Relaxed point defects in La2Pb5S8 (C2/m)

Each is one defect in a periodic cell, named by the atoms that it adds and removes. Nearby atoms may have rearranged, and its site needn't be the most stable one. Unless it was free, the lattice is the bulk crystal's, which may come from another functional.

One S vacancy (La8Pb20S31), relaxed in r2SCAN+rVV10:
59
Lattice="-4.7755 -8.3905 6.8912 4.7755 -8.3905 -6.8912 23.8567 0 -13.8003" pbc="T T T"
Pb 26.194 -8.353 -17.285
Pb 26.101 -4.263 -17.159
S 21.46 -8.355 -15.41
Pb 23.941 -4.372 -14.074
La 20.341 -10.474 -13.79
La 20.247 -6.287 -13.787
S 19.154 -4.148 -12.166
S 22.54 -14.705 -12.067
S 19.11 -12.554 -12.128
S 19.128 -8.409 -12.126
S 22.555 -6.366 -12.073
S 22.595 -10.608 -11.996
Pb 17.842 -10.504 -10.45
Pb 21.482 -8.393 -10.395
Pb 17.878 -2.117 -10.428
Pb 14.288 -8.399 -10.319
Pb 17.93 -6.307 -10.271
Pb 18.042 -14.62 -10.143
S 13.173 -14.697 -8.61
S 16.665 -12.627 -8.615
S 13.259 -10.493 -8.583
S 9.503 -8.417 -8.569
S 16.64 -8.344 -8.572
S 13.151 -6.326 -8.581
S 16.648 -4.208 -8.572
S 13.227 -2.063 -8.553
La 8.306 -10.477 -6.883
La 15.598 -10.475 -6.907
Pb 11.919 -8.354 -6.89
La 8.362 -6.285 -6.927
La 15.457 -6.285 -6.894
S 7.188 -12.617 -5.259
S 14.351 -8.417 -5.256
S 10.625 -6.325 -5.269
S 10.679 -14.665 -5.186
S 10.636 -10.508 -5.198
S 7.2 -8.364 -5.24
S 7.193 -4.205 -5.237
S 10.655 -2.082 -5.22
S 3.467 -10.271 -5
Pb 5.936 -14.707 -3.541
Pb 5.912 -10.504 -3.461
Pb 9.579 -8.36 -3.469
Pb 5.949 -6.337 -3.527
Pb 9.544 -4.231 -3.479
Pb 2.391 -12.567 -3.445
Pb 9.508 -12.559 -3.439
Pb 5.946 -2.164 -3.373
S 1.233 -14.665 -1.718
S 4.714 -12.548 -1.661
S 1.204 -10.565 -1.657
S 4.74 -8.382 -1.669
S 4.703 -4.151 -1.663
S 1.2 -2.185 -1.676
Pb 7.186 -8.443 -0.057
Pb 0.006 -12.583 -0.004
La 3.543 -10.471 -0.012
La 3.758 -6.254 0.065
S 2.423 -8.296 1.557
